Relaxed point defects in Cu2SiTeS2 (Cmc21)

Each is one defect in a periodic cell, named by the atoms that it adds and removes. Nearby atoms may have rearranged, and its site needn't be the most stable one. Unless it was free, the lattice is the bulk crystal's, which may come from another functional.

One S vacancy (Cu24S23Si12Te12, charge -2), loosely relaxed in r2SCAN:
71
Lattice="-11.2107 0 0 -5.6054 10.0393 0 0 0 -12.8514" pbc="T T T"
Cu -3.623 4.472 -12.838
Cu -9.137 7.729 -12.834
Cu -10.186 0.472 -12.405
Te -5.664 1.089 -10.731
Te -11.222 4.209 -10.677
Te -5.593 7.795 -10.674
S -1.981 1.061 -10.619
S -7.459 4.483 -10.591
S -12.994 7.71 -10.62
Si -11.039 1.42 -10.527
S -3.774 4.413 -10.545
S -9.365 7.725 -10.549
Si -5.606 5.34 -9.976
Si -11.182 8.668 -10.04
Cu -13.211 5.596 -9.681
Cu -7.646 9.021 -9.69
Cu -3.639 2.31 -9.631
Cu -9.28 5.573 -9.617
Cu -14.682 8.522 -9.451
Cu -7.237 2.601 -9.432
Te -11.189 2.264 -7.701
Te -11.218 8.915 -7.48
Te -5.603 5.537 -7.418
S -13.023 5.585 -7.37
S -7.428 8.957 -7.377
S -3.731 2.247 -7.347
S -7.415 2.274 -7.26
S -9.38 5.59 -7.334
S -14.964 8.947 -7.295
Si -5.552 1.336 -6.805
Si -11.204 4.598 -6.802
Si -5.614 8.014 -6.811
Cu -9.247 1.108 -6.493
Cu -1.897 1.057 -6.479
Cu -9.149 7.72 -6.468
Cu -3.515 4.373 -6.416
Cu -13.223 7.65 -6.41
Cu -7.662 4.41 -6.349
Te -5.575 1.147 -4.253
Te -5.591 7.84 -4.259
S -9.351 1.151 -4.194
S -1.837 1.165 -4.185
Te -11.18 4.531 -4.243
S -9.349 7.82 -4.165
S -7.438 4.49 -4.081
S -3.762 4.49 -4.13
S -13.027 7.799 -4.13
Si -11.201 2.066 -3.651
Si -11.194 8.722 -3.617
Si -5.599 5.388 -3.506
Cu -14.767 9.089 -3.273
Cu -7.637 9.078 -3.271
Cu -7.639 2.346 -3.203
Cu -3.558 2.399 -3.201
Cu -13.244 5.661 -3.178
Cu -9.167 5.743 -3.159
Te -11.244 2.291 -1.115
Te -11.157 8.978 -1.07
Te -5.597 5.805 -1.011
S -14.834 8.954 -1.015
S -7.514 9 -0.993
S -7.483 2.279 -0.928
S -3.797 2.344 -0.926
S -13.037 5.604 -0.901
S -9.35 5.628 -0.891
Si -5.639 1.428 -0.462
Si -11.182 4.725 -0.299
Si -5.573 8.465 -0.255
Cu -7.554 4.383 -0.054
Cu -13.169 7.711 -0.063
Cu -2.082 1.036 -0.049

One S vacancy (Cu24S23Si12Te12, charge -1, atomic moments summing to 0.6 μB), loosely relaxed in r2SCAN:
71
Lattice="-11.2107 0 0 -5.6054 10.0393 0 0 0 -12.8514" pbc="T T T"
Cu -1.879 1.007 -12.834
Cu -9.155 7.741 -12.836
Cu -10.33 0.488 -12.282
Te -5.792 1.082 -10.746
Te -11.223 4.269 -10.7
Te -5.561 7.975 -10.688
S -2.122 1.131 -10.568
S -7.456 4.524 -10.61
S -3.802 4.495 -10.568
S -12.944 7.696 -10.64
Si -11.217 1.57 -10.466
S -9.339 7.749 -10.546
Si -5.632 5.462 -10.045
Si -11.161 8.682 -10.035
Cu -3.826 2.389 -9.645
Cu -13.235 5.628 -9.648
Cu -9.269 5.61 -9.639
Cu -7.672 9.077 -9.648
Cu -7.085 2.737 -9.355
Cu -14.624 8.376 -9.398
Te -11.145 2.26 -7.693
Te -5.59 5.591 -7.467
Te -11.222 8.93 -7.478
S -3.724 2.267 -7.359
S -13.015 5.589 -7.356
S -9.369 5.599 -7.358
S -7.435 8.964 -7.356
S -14.942 8.931 -7.29
S -7.401 2.276 -7.241
Si -5.536 1.349 -6.796
Si -11.184 4.609 -6.82
Si -5.607 8.04 -6.812
Cu -9.224 1.07 -6.487
Cu -1.891 1.082 -6.495
Cu -9.165 7.72 -6.458
Cu -7.627 4.436 -6.4
Cu -3.526 4.379 -6.426
Cu -13.208 7.665 -6.379
Te -5.565 1.125 -4.252
Te -11.184 4.513 -4.259
Te -5.576 7.839 -4.256
S -9.352 1.133 -4.196
S -1.822 1.115 -4.193
S -9.359 7.805 -4.16
S -7.454 4.486 -4.126
S -3.753 4.454 -4.138
S -13.047 7.813 -4.101
Si -11.204 2.053 -3.675
Si -5.601 5.368 -3.603
Si -11.195 8.712 -3.594
Cu -7.633 2.345 -3.241
Cu -3.537 2.34 -3.204
Cu -13.236 5.667 -3.21
Cu -9.18 5.72 -3.173
Cu -7.631 9.03 -3.243
Cu -14.776 9.101 -3.199
Te -11.136 2.295 -1.139
Te -5.588 5.592 -1.051
S -7.407 2.286 -0.973
S -7.442 8.947 -0.951
Te -11.188 8.96 -1.044
S -3.689 2.259 -0.918
S -13.05 5.618 -0.926
S -9.367 5.633 -0.898
S -14.968 9.006 -0.896
Si -5.58 1.418 -0.463
Si -5.589 8.072 -0.372
Si -11.206 4.718 -0.338
Cu -13.23 7.73 -0.069
Cu -7.623 4.367 -0.045
Cu -3.559 4.379 -0.001

One Te vacancy (Cu24S24Si12Te11, charge -2), loosely relaxed in r2SCAN:
71
Lattice="-11.2107 0 0 -5.6054 10.0393 0 0 0 -12.8514" pbc="T T T"
Cu -7.632 4.361 -12.834
Cu -3.565 4.38 -12.838
Cu -13.228 7.7 -12.847
Te -5.605 1.12 -10.691
Te -5.591 7.814 -10.688
S -9.402 1.083 -10.604
S -1.848 1.099 -10.623
Te -11.218 4.343 -10.61
S -7.467 4.439 -10.55
S -3.763 4.449 -10.552
S -13.046 7.776 -10.564
S -9.374 7.772 -10.568
Si -5.622 5.347 -10.054
Si -11.211 8.691 -10.057
Cu -7.706 2.284 -9.665
Cu -3.542 2.308 -9.657
Cu -14.756 9.068 -9.69
Cu -7.665 9.067 -9.714
Si -11.249 1.819 -9.552
Cu -13.213 5.652 -9.604
Cu -9.241 5.659 -9.593
Te -5.598 5.606 -7.492
Te -11.221 8.942 -7.486
S -7.477 2.277 -7.36
S -3.733 2.286 -7.357
S -14.978 8.986 -7.393
S -7.41 9.004 -7.414
S -12.986 5.62 -7.333
S -9.369 5.67 -7.316
Si -11.14 4.349 -7.036
Si -5.598 1.37 -6.86
Si -5.599 8.065 -6.847
Cu -7.651 4.418 -6.459
Cu -3.511 4.432 -6.47
Cu -13.259 7.714 -6.468
Cu -9.156 7.788 -6.443
Cu -8.964 0.883 -6.347
Cu -2.244 0.882 -6.334
Te -5.59 1.141 -4.283
Te -11.21 4.484 -4.318
Te -5.598 7.838 -4.284
S -7.456 4.479 -4.153
S -3.758 4.488 -4.161
S -9.38 1.138 -4.141
S -1.832 1.147 -4.135
S -13.057 7.809 -4.15
S -9.367 7.802 -4.137
Si -11.213 2.115 -3.604
Si -5.614 5.37 -3.622
Si -11.217 8.712 -3.625
Cu -7.638 2.356 -3.234
Cu -3.578 2.385 -3.218
Cu -13.212 5.663 -3.201
Cu -9.23 5.662 -3.188
Cu -7.639 9.043 -3.236
Cu -14.795 9.052 -3.222
Te -5.613 5.574 -1.063
Te -11.218 8.928 -1.061
Te -11.211 2.228 -1.042
S -7.437 2.254 -0.943
S -3.764 2.259 -0.935
S -13.037 5.587 -0.906
S -9.38 5.582 -0.897
S -14.968 8.932 -0.939
S -7.441 8.934 -0.949
Si -5.597 1.346 -0.393
Si -5.597 8.032 -0.396
Si -11.206 4.665 -0.274
Cu -9.157 1.02 -0.007
Cu -2.029 1.008 -0.022
Cu -9.175 7.713 -0.005

One Te vacancy (Cu24S24Si12Te11, charge -1, atomic moments summing to 0.6 μB), loosely relaxed in r2SCAN:
71
Lattice="-11.2107 0 0 -5.6054 10.0393 0 0 0 -12.8514" pbc="T T T"
Cu -9.168 1.038 -12.817
Cu -2.011 1.029 -12.806
Cu -7.633 4.368 -12.841
Cu -3.562 4.382 -12.847
Te -5.6 1.128 -10.687
Te -11.214 4.436 -10.667
Te -5.589 7.826 -10.69
S -7.457 4.45 -10.557
S -3.768 4.452 -10.56
S -13.052 7.795 -10.572
S -9.361 7.79 -10.572
S -9.41 1.13 -10.539
S -1.809 1.151 -10.528
Si -11.209 8.698 -10.059
Si -5.618 5.361 -10.049
Cu -7.675 2.307 -9.653
Cu -14.762 9.076 -9.686
Cu -7.652 9.076 -9.702
Si -11.215 2.021 -9.648
Cu -3.563 2.327 -9.64
Cu -13.234 5.665 -9.626
Cu -9.22 5.67 -9.609
Te -5.608 5.585 -7.482
Te -11.216 8.925 -7.487
S -7.466 2.261 -7.354
S -13.003 5.585 -7.357
S -14.981 8.978 -7.39
S -7.425 8.962 -7.403
S -3.736 2.259 -7.346
S -9.397 5.584 -7.344
Si -11.189 4.363 -7.036
Si -5.598 1.35 -6.837
Si -5.6 8.047 -6.833
Cu -3.525 4.402 -6.464
Cu -13.261 7.703 -6.473
Cu -7.654 4.391 -6.448
Cu -9.167 7.725 -6.446
Cu -2.287 0.826 -6.313
Cu -8.947 0.87 -6.341
Te -11.207 4.454 -4.357
Te -5.585 1.128 -4.269
Te -5.593 7.83 -4.272
S -7.453 4.46 -4.151
S -3.764 4.473 -4.16
S -13.057 7.805 -4.163
S -9.372 1.121 -4.136
S -1.846 1.13 -4.126
S -9.364 7.799 -4.149
Si -11.215 2.072 -3.618
Si -5.615 5.364 -3.621
Si -11.216 8.702 -3.624
Cu -7.631 2.338 -3.223
Cu -3.582 2.38 -3.199
Cu -13.216 5.663 -3.235
Cu -9.223 5.662 -3.226
Cu -14.789 9.042 -3.205
Cu -7.638 9.033 -3.218
Te -11.209 2.23 -1.06
Te -5.612 5.581 -1.06
Te -11.215 8.929 -1.065
S -7.444 2.254 -0.927
S -3.75 2.251 -0.914
S -13.043 5.591 -0.944
S -9.37 5.589 -0.938
S -14.962 8.953 -0.916
S -7.442 8.962 -0.921
Si -5.596 1.347 -0.392
Si -11.203 4.677 -0.352
Si -5.596 8.044 -0.393
Cu -13.226 7.696 -0.006
Cu -9.171 7.711 -0.015

One Cu vacancy (Cu23S24Si12Te12, charge -1), loosely relaxed in r2SCAN:
71
Lattice="-11.2107 0 0 -5.6054 10.0393 0 0 0 -12.8514" pbc="T T T"
Cu -7.648 4.303 -12.839
Te -5.609 1.131 -10.715
Te -11.224 4.462 -10.68
Te -5.59 7.804 -10.715
S -9.399 1.102 -10.583
S -1.847 1.108 -10.554
S -7.468 4.441 -10.555
S -3.779 4.446 -10.572
S -13.07 7.808 -10.565
S -9.373 7.795 -10.572
Si -11.222 8.713 -10.057
Si -11.199 1.99 -10.023
Si -5.628 5.36 -10.05
Cu -7.688 2.303 -9.664
Cu -13.26 5.675 -9.654
Cu -7.632 9.012 -9.66
Cu -3.6 2.328 -9.644
Cu -9.206 5.68 -9.64
Cu -14.808 9.064 -9.638
Te -11.232 2.246 -7.457
Te -5.618 5.572 -7.487
Te -11.218 8.931 -7.491
S -7.451 2.246 -7.365
S -3.762 2.249 -7.351
S -13.062 5.604 -7.353
S -7.45 8.952 -7.357
S -9.376 5.594 -7.346
S -14.975 8.944 -7.346
Si -5.604 1.342 -6.826
Si -11.219 4.693 -6.801
Si -5.605 8.033 -6.827
Cu -9.184 1.034 -6.423
Cu -2.029 1.019 -6.397
Cu -7.631 4.358 -6.433
Cu -3.579 4.374 -6.43
Cu -13.23 7.715 -6.419
Cu -9.18 7.723 -6.43
Te -5.583 1.115 -4.274
Te -5.6 7.808 -4.27
Te -11.213 4.464 -4.243
S -9.369 1.104 -4.138
S -1.836 1.1 -4.109
S -3.772 4.444 -4.139
S -7.464 4.45 -4.149
S -13.057 7.799 -4.133
S -9.368 7.789 -4.138
Si -5.624 5.349 -3.605
Si -11.214 8.702 -3.6
Si -11.211 2.008 -3.544
Cu -7.621 2.319 -3.227
Cu -3.572 2.336 -3.191
Cu -13.257 5.669 -3.207
Cu -9.195 5.677 -3.187
Cu -14.804 9.028 -3.197
Cu -7.639 9.007 -3.197
Te -5.646 5.547 -1.052
Te -11.222 8.938 -1.051
Te -11.027 2.203 -1.015
S -7.365 2.247 -0.965
S -3.66 2.23 -0.908
S -13.047 5.591 -0.918
S -9.372 5.579 -0.901
S -14.983 8.944 -0.931
S -7.434 8.925 -0.912
Si -5.55 1.379 -0.435
Si -11.216 4.634 -0.403
Si -5.565 8.02 -0.431
Cu -1.883 1.029 -0.009
Cu -3.579 4.368 -0.021
Cu -13.27 7.718 -0.011
Cu -9.187 7.716 -0.019

One Si vacancy (Cu24S24Si11Te12, charge -4), relaxed in r2SCAN:
71
Lattice="-11.2107 0 0 -5.6054 10.0393 0 0 0 -12.8514" pbc="T T T"
Cu -7.655 4.352 -12.812
Cu -3.556 4.377 -12.827
Cu -13.241 7.706 -12.827
Cu -9.144 7.712 -12.826
Cu -9.071 0.989 -12.722
Cu -2.066 0.96 -12.697
Te -5.581 1.103 -10.715
Te -11.243 4.178 -10.691
Te -5.563 7.895 -10.66
S -9.362 1.06 -10.54
S -1.842 1.101 -10.512
S -7.48 4.397 -10.529
S -3.793 4.44 -10.543
S -13.024 7.721 -10.541
S -9.364 7.722 -10.541
Si -5.652 5.38 -10.114
Si -11.196 8.673 -10.097
Cu -7.699 2.222 -9.666
Cu -3.513 2.298 -9.673
Cu -13.135 5.574 -9.663
Cu -9.353 5.577 -9.667
Cu -14.672 9.104 -9.672
Cu -7.714 9.101 -9.703
Te -11.205 2.272 -7.728
Te -5.623 5.584 -7.528
Te -11.215 8.932 -7.512
S -7.448 2.25 -7.359
S -3.748 2.254 -7.361
S -7.434 8.974 -7.357
S -13.025 5.586 -7.334
S -9.413 5.585 -7.339
S -14.976 8.961 -7.344
Si -5.592 1.368 -6.859
Si -5.604 8.046 -6.859
Si -11.213 4.535 -6.802
Cu -9.298 1.118 -6.464
Cu -1.881 1.113 -6.45
Cu -7.646 4.372 -6.462
Cu -3.573 4.379 -6.465
Cu -9.164 7.719 -6.47
Cu -13.236 7.703 -6.45
Te -5.598 1.12 -4.283
Te -5.59 7.827 -4.275
S -9.393 1.126 -4.154
Te -11.215 4.498 -4.226
S -7.451 4.464 -4.152
S -3.787 4.453 -4.151
S -9.368 7.807 -4.155
S -1.828 1.126 -4.142
S -13.054 7.811 -4.143
Si -5.621 5.373 -3.59
Si -11.213 8.709 -3.595
Si -11.22 2.048 -3.507
Cu -7.647 2.32 -3.238
Cu -3.585 2.332 -3.206
Cu -13.269 5.672 -3.209
Cu -9.192 5.691 -3.194
Cu -7.632 9.032 -3.224
Cu -14.795 9.061 -3.207
Te -11.21 2.249 -0.966
S -7.438 2.25 -0.951
Te -5.622 5.573 -1.03
Te -11.205 8.925 -1.035
S -3.748 2.246 -0.928
S -13.06 5.616 -0.933
S -9.373 5.605 -0.919
S -14.97 8.946 -0.932
S -7.432 8.951 -0.938
Si -5.592 1.363 -0.381
Si -5.594 8.056 -0.362
Si -11.217 4.741 -0.221

One Si vacancy (Cu24S24Si11Te12, charge -3, atomic moments summing to 0.8 μB), loosely relaxed in r2SCAN:
71
Lattice="-11.2107 0 0 -5.6054 10.0393 0 0 0 -12.8514" pbc="T T T"
Cu -9.114 1.025 -12.786
Cu -7.652 4.37 -12.819
Cu -3.553 4.385 -12.831
Cu -13.244 7.707 -12.83
Cu -9.161 7.716 -12.835
Cu -2.06 1.007 -12.747
Te -5.578 1.122 -10.683
Te -11.236 4.187 -10.703
Te -5.582 7.859 -10.664
S -9.245 1.031 -10.586
S -1.948 1.047 -10.552
S -7.472 4.426 -10.536
S -3.772 4.457 -10.543
S -13.029 7.726 -10.541
S -9.387 7.72 -10.546
Si -5.635 5.371 -10.074
Si -11.205 8.668 -10.055
Cu -7.661 2.252 -9.663
Cu -13.107 5.585 -9.658
Cu -9.358 5.576 -9.661
Cu -14.7 9.076 -9.677
Cu -7.702 9.057 -9.696
Cu -3.53 2.307 -9.641
Te -11.211 2.274 -7.678
Te -5.621 5.592 -7.496
Te -11.217 8.932 -7.491
S -7.445 8.961 -7.358
S -7.447 2.248 -7.349
S -3.747 2.252 -7.337
S -13.028 5.584 -7.336
S -9.405 5.582 -7.34
S -14.971 8.954 -7.347
Si -5.604 8.052 -6.851
Si -5.593 1.358 -6.845
Si -11.212 4.55 -6.804
Cu -9.291 1.104 -6.455
Cu -7.646 4.371 -6.453
Cu -3.57 4.383 -6.454
Cu -9.171 7.709 -6.455
Cu -1.887 1.093 -6.438
Cu -13.236 7.698 -6.444
Te -5.595 1.118 -4.277
Te -5.59 7.819 -4.275
Te -11.213 4.477 -4.23
S -9.382 1.124 -4.15
S -1.835 1.126 -4.136
S -7.456 4.468 -4.149
S -3.777 4.467 -4.148
S -13.058 7.812 -4.14
S -9.368 7.807 -4.146
Si -5.621 5.371 -3.599
Si -11.215 8.707 -3.605
Si -11.217 2.035 -3.531
Cu -7.64 2.327 -3.238
Cu -3.587 2.344 -3.217
Cu -13.252 5.676 -3.21
Cu -9.201 5.689 -3.196
Cu -7.629 9.031 -3.227
Cu -14.799 9.054 -3.213
Te -11.214 2.241 -0.999
Te -5.617 5.578 -1.036
Te -11.214 8.931 -1.045
S -7.426 2.266 -0.95
S -3.754 2.263 -0.936
S -13.054 5.619 -0.93
S -9.376 5.609 -0.918
S -14.974 8.946 -0.935
S -7.438 8.955 -0.936
Si -5.589 1.365 -0.391
Si -5.6 8.054 -0.376
Si -11.215 4.739 -0.233

One interstitial S atom (Cu24S25Si12Te12, charge -2), loosely relaxed in r2SCAN:
73
Lattice="-11.2107 0 0 -5.6054 10.0393 0 0 0 -12.8514" pbc="T T T"
Cu -9.119 0.959 -12.813
Cu -1.917 1.086 -12.802
Cu -13.271 7.64 -12.844
S -4.659 3.537 -12.201
Te -11.16 4.431 -10.679
Te -5.582 7.486 -10.739
Te -5.521 0.995 -10.568
S -7.471 4.347 -10.554
Si -5.377 4.832 -10.632
S -9.357 0.999 -10.534
S -1.778 0.985 -10.542
S -13.078 7.744 -10.549
S -9.373 7.721 -10.546
Si -11.178 1.96 -10.027
Si -11.229 8.607 -9.976
Cu -7.604 2.231 -9.671
S -3.616 4.403 -9.588
Cu -9.121 5.646 -9.592
Cu -14.898 8.898 -9.633
Cu -7.612 8.89 -9.637
Cu -3.455 2.139 -9.502
Cu -13.061 5.758 -9.518
Te -11.237 2.25 -7.469
Te -5.74 5.694 -7.517
S -7.455 2.262 -7.358
Te -11.268 8.88 -7.421
S -9.358 5.607 -7.313
S -15.05 8.952 -7.343
S -7.496 8.985 -7.346
S -3.796 2.209 -7.2
S -13.003 5.673 -7.218
Si -5.65 1.308 -6.777
Si -11.189 4.716 -6.78
Si -5.681 8.016 -6.772
Cu -9.187 1.034 -6.452
Cu -3.669 4.471 -6.545
Cu -2.028 1.007 -6.391
Cu -7.619 4.377 -6.406
Cu -9.195 7.737 -6.383
Cu -13.323 7.792 -6.341
S -3.853 4.597 -4.256
Te -5.606 1.138 -4.243
Te -11.214 4.498 -4.228
Te -5.659 7.975 -4.241
S -9.358 1.133 -4.149
S -1.825 1.166 -4.129
S -7.527 4.463 -4.14
S -13.087 7.835 -4.077
S -9.414 7.851 -4.087
Si -5.726 5.502 -3.739
Si -11.19 2.043 -3.593
Si -11.26 8.736 -3.462
Cu -3.492 2.607 -3.324
Cu -7.625 2.324 -3.2
Cu -13.305 5.671 -3.25
Cu -9.209 5.742 -3.188
Cu -14.803 9.089 -3.168
Cu -7.707 9.093 -3.164
S -3.692 1.57 -1.343
Te -5.724 5.693 -1.26
Te -11.111 2.231 -1.029
S -13.036 5.542 -0.966
Te -11.328 8.991 -0.956
S -7.486 2.27 -0.918
Cu -3.001 3.663 -0.9
S -9.374 5.673 -0.902
S -14.99 8.924 -0.9
S -7.461 8.995 -0.873
Si -11.166 4.699 -0.393
Si -5.641 8.032 -0.398
Si -5.542 1.693 -0.219
Cu -7.707 4.385 -0.018
Cu -9.249 7.807 -0.001

One interstitial S atom (Cu24S25Si12Te12, charge -1, atomic moments summing to 0.8 μB), loosely relaxed in r2SCAN:
73
Lattice="-11.2107 0 0 -5.6054 10.0393 0 0 0 -12.8514" pbc="T T T"
Cu -9.089 0.993 -12.834
Cu -1.902 1.064 -12.806
Cu -13.253 7.655 -12.841
S -4.576 3.574 -12.087
Te -5.593 7.52 -10.753
Te -11.232 4.437 -10.691
S -9.396 1.002 -10.552
Te -5.581 0.981 -10.562
S -7.533 4.347 -10.558
Si -5.479 4.889 -10.648
S -9.379 7.725 -10.555
S -1.828 1.019 -10.545
S -13.09 7.721 -10.547
Si -11.21 1.969 -10.032
Si -11.239 8.587 -9.979
Cu -7.658 2.229 -9.671
Cu -7.624 8.914 -9.653
Cu -9.198 5.649 -9.604
Cu -14.885 8.91 -9.642
Cu -3.524 2.156 -9.51
Cu -13.163 5.7 -9.544
S -3.81 4.448 -9.41
Te -11.23 2.224 -7.475
Te -5.767 5.693 -7.482
S -7.441 2.239 -7.368
Te -11.242 8.853 -7.425
S -7.46 8.952 -7.364
S -9.348 5.597 -7.321
S -14.997 8.947 -7.349
S -3.77 2.146 -7.195
S -12.993 5.638 -7.237
Si -5.644 1.275 -6.767
Si -11.174 4.685 -6.781
Si -5.622 8.049 -6.763
Cu -3.689 4.41 -6.58
Cu -9.177 1.031 -6.44
Cu -1.997 0.95 -6.378
Cu -7.648 4.319 -6.4
Cu -9.163 7.73 -6.381
Cu -13.288 7.748 -6.348
S -3.845 4.59 -4.278
Te -5.598 1.138 -4.235
Te -11.2 4.503 -4.232
Te -5.635 7.978 -4.243
S -9.343 1.134 -4.142
S -1.811 1.159 -4.125
S -7.509 4.463 -4.138
S -13.072 7.845 -4.085
S -9.398 7.853 -4.091
Si -5.708 5.501 -3.739
Si -11.178 2.045 -3.594
Si -11.243 8.736 -3.462
Cu -3.485 2.591 -3.349
Cu -13.301 5.682 -3.285
Cu -7.616 2.325 -3.184
Cu -9.194 5.744 -3.192
Cu -14.785 9.091 -3.163
Cu -7.694 9.089 -3.17
S -3.665 1.637 -1.319
Te -5.679 5.675 -1.249
Te -11.104 2.237 -1.033
S -13.017 5.578 -0.998
Te -11.309 9.02 -0.952
S -7.433 2.308 -0.9
Cu -3.018 3.732 -0.907
S -9.372 5.68 -0.909
S -14.971 8.94 -0.896
S -7.451 8.984 -0.885
Si -11.167 4.705 -0.412
Si -5.621 8.038 -0.416
Si -5.507 1.684 -0.196
Cu -7.688 4.431 -0.025
Cu -9.241 7.808 -0.009

One interstitial Te atom (Cu24S24Si12Te13, charge -2), loosely relaxed in r2SCAN:
73
Lattice="-11.2107 0 0 -5.6054 10.0393 0 0 0 -12.8514" pbc="T T T"
Cu -9.139 1.048 -12.79
Cu -2.017 1.118 -12.803
Te -12.053 5.25 -11.432
Te -5.577 1.042 -10.67
S -9.347 7.844 -10.743
Te -5.653 7.864 -10.679
S -13.136 8.093 -10.679
S -7.366 4.501 -10.569
S -9.33 0.919 -10.496
S -1.875 1.133 -10.512
S -3.768 4.531 -10.54
Si -5.579 5.417 -10.03
Si -11.191 1.659 -9.756
Te -10.316 3.999 -9.81
Si -11.239 7.322 -9.752
Cu -7.587 2.292 -9.679
Cu -3.682 2.382 -9.632
Cu -7.755 9.003 -9.606
Cu -14.847 8.916 -9.492
Cu -13.753 6.235 -9.438
Cu -8.665 6.152 -9.422
Te -11.222 8.947 -7.597
Te -5.583 5.593 -7.464
S -7.471 2.271 -7.353
Si -11.115 4.628 -7.364
S -13.074 5.558 -7.376
S -3.809 2.218 -7.342
S -14.957 8.93 -7.255
S -7.457 8.947 -7.33
Te -11.284 2.033 -7.218
S -9.241 5.719 -7.212
Si -5.653 1.287 -6.802
Si -5.608 8.043 -6.779
Cu -3.557 4.311 -6.481
Cu -13.135 7.701 -6.477
Cu -7.595 4.341 -6.412
Cu -9.261 7.868 -6.362
Cu -2.19 0.942 -6.305
Cu -9.112 1.015 -6.349
Te -11.203 4.461 -4.487
Te -5.607 1.206 -4.232
S -3.825 4.45 -4.207
S -13.062 7.929 -4.203
Te -5.627 7.852 -4.23
S -9.368 1.144 -4.071
S -7.454 4.468 -4.13
S -9.388 7.863 -4.093
S -1.866 1.145 -4.044
Si -11.22 2.096 -3.591
Si -5.63 5.384 -3.615
Cu -13.266 5.735 -3.635
Si -11.229 8.795 -3.571
Cu -9.271 5.674 -3.337
Cu -7.648 2.363 -3.161
Cu -3.592 2.399 -3.161
Cu -14.807 9.07 -3.2
Cu -7.662 9.067 -3.181
S -13.052 5.724 -1.386
Te -5.575 5.633 -1.051
S -9.244 5.687 -1.068
Te -11.179 2.313 -1.041
Te -11.228 9.052 -1.032
S -7.446 2.313 -0.889
S -3.74 2.356 -0.898
S -14.975 8.996 -0.927
S -7.405 9.055 -0.915
Si -11.152 4.841 -0.829
Si -5.594 8.095 -0.391
Si -5.579 1.489 -0.216
Cu -3.422 4.521 -0.087
Cu -13.259 7.651 -0.068
Cu -9.153 7.798 -0.134
Cu -7.602 4.421 -0.006

One interstitial Te atom (Cu24S24Si12Te13, charge -1, atomic moments summing to 0.7 μB), loosely relaxed in r2SCAN:
73
Lattice="-11.2107 0 0 -5.6054 10.0393 0 0 0 -12.8514" pbc="T T T"
Cu -9.141 1.059 -12.8
Cu -2.02 1.134 -12.808
Cu -7.614 4.429 -12.845
Te -12.02 5.288 -11.364
Te -5.593 1.049 -10.666
S -9.33 7.879 -10.734
Te -5.658 7.87 -10.686
S -13.151 8.124 -10.701
S -7.389 4.539 -10.566
S -9.343 0.937 -10.506
S -1.885 1.143 -10.515
S -3.748 4.564 -10.547
Si -5.58 5.426 -10.048
Si -11.206 1.666 -9.762
Te -10.316 3.998 -9.8
Si -11.253 7.49 -9.845
Cu -7.606 2.315 -9.697
Cu -3.68 2.41 -9.659
Cu -7.734 9.021 -9.593
Cu -14.859 8.932 -9.491
Cu -13.681 6.249 -9.418
Cu -8.76 6.177 -9.385
Te -11.221 8.857 -7.585
Te -5.582 5.574 -7.491
S -7.468 2.222 -7.372
S -3.803 2.208 -7.369
S -13.043 5.534 -7.377
Si -11.109 4.554 -7.269
S -14.951 8.892 -7.26
S -7.457 8.932 -7.324
Te -11.278 1.977 -7.203
S -9.245 5.681 -7.197
Si -5.637 1.264 -6.847
Si -5.608 8.012 -6.779
Cu -3.559 4.305 -6.489
Cu -7.575 4.299 -6.435
Cu -13.158 7.649 -6.445
Cu -2.2 0.937 -6.299
Cu -9.103 0.975 -6.338
Cu -9.232 7.821 -6.348
Te -11.204 4.474 -4.496
Te -5.613 1.188 -4.274
S -3.819 4.447 -4.212
S -7.441 4.461 -4.152
S -13.059 7.913 -4.183
Te -5.624 7.855 -4.234
S -9.364 1.142 -4.063
S -9.385 7.855 -4.084
S -1.871 1.145 -4.041
Si -11.221 2.09 -3.598
Si -5.626 5.389 -3.623
Cu -13.268 5.726 -3.589
Si -11.226 8.789 -3.569
Cu -9.243 5.669 -3.348
Cu -7.641 2.373 -3.17
Cu -3.609 2.394 -3.172
Cu -14.804 9.071 -3.198
Cu -7.663 9.07 -3.177
S -13.051 5.719 -1.334
Te -5.584 5.631 -1.052
S -9.247 5.7 -1.073
Te -11.183 2.319 -1.046
Te -11.229 9.078 -1.028
S -7.451 2.327 -0.898
S -3.742 2.368 -0.907
S -14.979 9.007 -0.928
S -7.408 9.072 -0.909
Si -11.144 4.846 -0.803
Si -5.597 8.098 -0.4
Si -5.583 1.514 -0.228
Cu -3.445 4.527 -0.07
Cu -13.263 7.67 -0.086
Cu -9.151 7.805 -0.139
